Relaxed surfaces of MnTiGe2Co4 (I41/amd)

Miller indices refer to the conventional cell with roughly a = 5.8 Å, c = 11.5 Å. A slab's termination, or an adsorbate's site, needn't be the most stable one. Unless it was free, the lattice is the bulk crystal's, which may come from another functional.

A (110) slab (24 Co, 12 Ge, 6 Mn and 6 Ti atoms, net moment 43 μB), relaxed in r2SCAN:
48
Lattice="7.0474 0 0 -2.36 6.6405 0 0 0 24.8687" pbc="T T F"
Ti 0 0 7.327
Ge 4.696 1.636 7.311
Mn 2.344 3.32 7.319
Ge -0.009 5.005 7.311
Co 2.38 0.794 7.425
Co -0.074 2.519 7.423
Co 4.761 4.121 7.423
Co 2.307 5.846 7.425
Mn 3.524 0 9.424
Co 5.892 0.81 9.376
Ge 1.17 1.674 9.357
Co 3.521 2.474 9.393
Ti -1.18 3.32 9.383
Co 1.166 4.167 9.393
Ge 3.518 4.966 9.357
Co -1.204 5.831 9.376
Mn 0 0 11.42
Co 2.338 0.832 11.426
Ge 4.686 1.667 11.415
Co -0.002 2.485 11.425
Ti 2.344 3.32 11.417
Co 4.689 4.155 11.425
Ge 0.002 4.973 11.415
Co 2.349 5.809 11.426
Co 5.869 0.835 13.443
Co 3.529 2.489 13.443
Mn -1.18 3.32 13.449
Co 1.158 4.152 13.443
Co -1.182 5.805 13.443
Ti 3.524 0 13.452
Ge 1.182 1.653 13.454
Ge 3.506 4.987 13.454
Mn 2.344 3.32 15.445
Ti 0 0 15.486
Co 2.346 0.846 15.476
Ge 4.698 1.646 15.511
Co -0.024 2.511 15.492
Co 4.712 4.13 15.492
Ge -0.01 4.994 15.511
Co 2.341 5.794 15.476
Co 5.941 0.801 17.446
Co 3.487 2.526 17.444
Co 1.2 4.115 17.444
Co -1.254 5.839 17.446
Mn 3.524 0 17.55
Ti -1.18 3.32 17.542
Ge 1.171 1.685 17.557
Ge 3.516 4.956 17.557

A (102) slab (48 Co, 24 Ge, 12 Mn and 12 Ti atoms, net moment 85.4 μB), relaxed in r2SCAN:
96
Lattice="5.7475 0 0 0 16.2705 0 0 0 24.8949" pbc="T T F"
Ti 0 0.037 7.309
Ge 2.874 0 7.262
Ti 0 4.038 7.317
Ge 2.874 4.082 7.276
Mn 0 12.242 7.341
Co 1.486 6.08 7.413
Co 4.262 6.08 7.413
Ge 2.874 8.131 7.385
Mn 0 8.154 7.356
Co 1.514 10.195 7.385
Co 4.233 10.195 7.385
Ge 2.874 12.273 7.38
Co 1.484 14.299 7.436
Co 4.264 14.299 7.436
Co 1.536 2.04 7.48
Co 4.211 2.04 7.48
Co 1.423 0.015 9.37
Co 4.324 0.015 9.37
Ge 0 2.03 9.368
Co 1.419 4.066 9.368
Co 4.329 4.066 9.368
Ge 0 6.1 9.355
Ti 2.874 6.102 9.39
Co 1.427 8.153 9.427
Co 4.32 8.153 9.427
Ge 0 10.201 9.358
Ti 2.874 10.184 9.384
Co 1.435 12.23 9.409
Co 4.312 12.23 9.409
Ge 0 14.267 9.378
Mn 2.874 14.27 9.441
Mn 2.874 2.049 9.475
Ti 0 0.014 11.427
Ge 2.874 0.028 11.421
Mn 0 4.086 11.417
Ge 2.874 4.098 11.425
Co 1.424 6.12 11.429
Co 4.324 6.12 11.429
Ge 2.874 8.139 11.423
Mn 0 8.153 11.444
Co 1.428 10.181 11.432
Co 4.319 10.181 11.432
Ti 0 12.219 11.441
Ge 2.874 12.205 11.423
Co 1.435 14.251 11.448
Co 4.313 14.251 11.448
Co 1.421 2.055 11.451
Co 4.326 2.055 11.451
Co 1.452 0.01 13.444
Co 4.295 0.01 13.444
Co 1.439 4.085 13.447
Co 4.309 4.085 13.447
Ge 0 2.038 13.474
Ti 2.874 2.051 13.468
Ge 0 6.131 13.472
Ti 2.874 6.118 13.454
Co 1.446 8.155 13.463
Co 4.302 8.155 13.463
Ge 0 10.197 13.472
Mn 2.874 10.183 13.451
Co 1.45 12.216 13.466
Co 4.297 12.216 13.466
Ge 0 14.238 13.47
Mn 2.874 14.25 13.478
Mn 0 0.016 15.42
Ge 2.874 0.036 15.527
Co 1.45 2.051 15.525
Co 4.297 2.051 15.525
Mn 0 4.066 15.454
Ge 2.874 4.07 15.517
Co 1.439 6.107 15.486
Co 4.309 6.107 15.486
Ge 2.874 8.136 15.537
Ti 0 8.152 15.511
Co 1.447 10.183 15.468
Co 4.301 10.183 15.468
Ti 0 12.234 15.505
Ge 2.874 12.237 15.54
Co 1.455 14.27 15.527
Co 4.292 14.27 15.527
Co 1.338 0.026 17.415
Co 4.41 0.026 17.415
Co 1.39 4.037 17.459
Co 4.357 4.037 17.459
Ge 0 6.063 17.515
Co 1.36 8.141 17.51
Co 4.388 8.141 17.51
Ge 0 10.205 17.51
Mn 2.874 10.183 17.539
Co 1.388 12.256 17.482
Co 4.36 12.256 17.482
Ti 2.874 2.029 17.586
Ge 0 2.065 17.632
Mn 2.874 6.094 17.554
Ge 0 14.254 17.619
Ti 2.874 14.298 17.578

A (103) slab (32 Co, 16 Ge, 8 Mn and 8 Ti atoms, net moment 59.2 μB), relaxed in r2SCAN with the first 24 atoms held:
64
Lattice="5.7475 0 0 -2.8737 10.367 0 0 0 27.0656" pbc="T T F"
Co 1.443 1.203 11.337
Co 4.305 1.203 11.337
Ti 0 3.198 11.736
Ge 2.874 3.208 11.751
Co -1.437 5.197 12.131
Co 1.437 5.197 12.131
Mn 0 7.186 12.534
Ge 2.874 7.196 12.549
Co -1.431 9.18 12.933
Co 1.431 9.18 12.933
Ge 0 0.798 13.316
Mn 2.874 0.808 13.332
Co 1.437 2.797 13.734
Co 4.311 2.797 13.734
Ge 0 4.786 14.114
Ti 2.874 4.796 14.13
Co -1.431 6.791 14.529
Co 1.431 6.791 14.529
Ge 0 8.795 14.943
Ti 2.874 8.785 14.928
Co 1.437 0.417 15.323
Co 4.311 0.417 15.323
Mn 0 2.406 15.726
Ge 2.874 2.417 15.741
Co 1.561 1.835 7.48
Co 4.187 1.835 7.48
Ge 2.874 3.932 7.673
Ti 0 3.963 7.749
Co -1.517 5.946 8.213
Co 1.517 5.946 8.213
Ti 0 7.943 8.482
Ge 2.874 8.016 8.471
Co -1.427 10.033 8.891
Co 1.427 10.033 8.891
Ge 0 1.613 9.358
Mn 2.874 1.606 9.424
Co 1.417 3.608 9.724
Co 4.331 3.608 9.724
Ge 0 5.589 10.1
Mn 2.874 5.593 10.18
Co -1.416 7.589 10.498
Co 1.416 7.589 10.498
Ge 0 9.578 10.879
Ti 2.874 9.578 10.884
Co 1.455 4.389 16.171
Co 4.293 4.389 16.171
Mn 0 6.387 16.482
Ge 2.874 6.365 16.55
Co -1.44 8.37 16.897
Co 1.44 8.37 16.897
Ti 0 10.36 17.306
Ge 2.874 10.354 17.321
Co 1.436 2.02 17.709
Co 4.311 2.02 17.709
Ge 0 4.011 18.173
Ti 2.874 4.019 18.255
Co -1.367 6.011 18.445
Co 1.367 6.011 18.445
Mn 2.874 7.948 18.914
Ge 0 7.978 18.955
Co -1.394 9.951 19.243
Co 1.394 9.951 19.243
Ge 2.874 1.518 19.65
Mn 0 1.605 19.675

A (101) slab (16 Co, 8 Ge, 4 Mn and 4 Ti atoms, net moment 30 μB), relaxed in r2SCAN with the first 12 atoms held:
32
Lattice="5.7475 0 0 -2.8737 6.4348 0 0 0 24.3557" pbc="T T F"
Co 1.443 3.222 10.572
Co 4.305 3.222 10.572
Ti 0 1.292 11.215
Ge 2.874 1.276 11.207
Co -1.437 5.795 11.863
Co 1.437 5.795 11.863
Ge 0 3.852 12.492
Mn 2.874 3.868 12.501
Co 1.443 1.939 13.143
Co 4.305 1.939 13.143
Ge 0 0.025 13.794
Mn 2.874 0.009 13.786
Mn 0 0.045 7.357
Ge 0 6.43 7.425
Co -1.374 4.543 8.041
Co 1.374 4.543 8.041
Ge 0 2.596 8.622
Mn 2.874 2.577 8.554
Co 1.423 0.665 9.279
Co 4.325 0.665 9.279
Ti 0 5.145 9.94
Ge 2.874 5.148 9.911
Co -1.467 4.536 14.431
Co 1.467 4.536 14.431
Ti 0 2.552 15.06
Ge 2.874 2.577 15.098
Co 1.487 0.663 15.732
Co 4.26 0.663 15.732
Ge 0 5.134 16.355
Ti 2.874 5.102 16.36
Co -1.327 3.15 16.891
Co 1.327 3.15 16.891
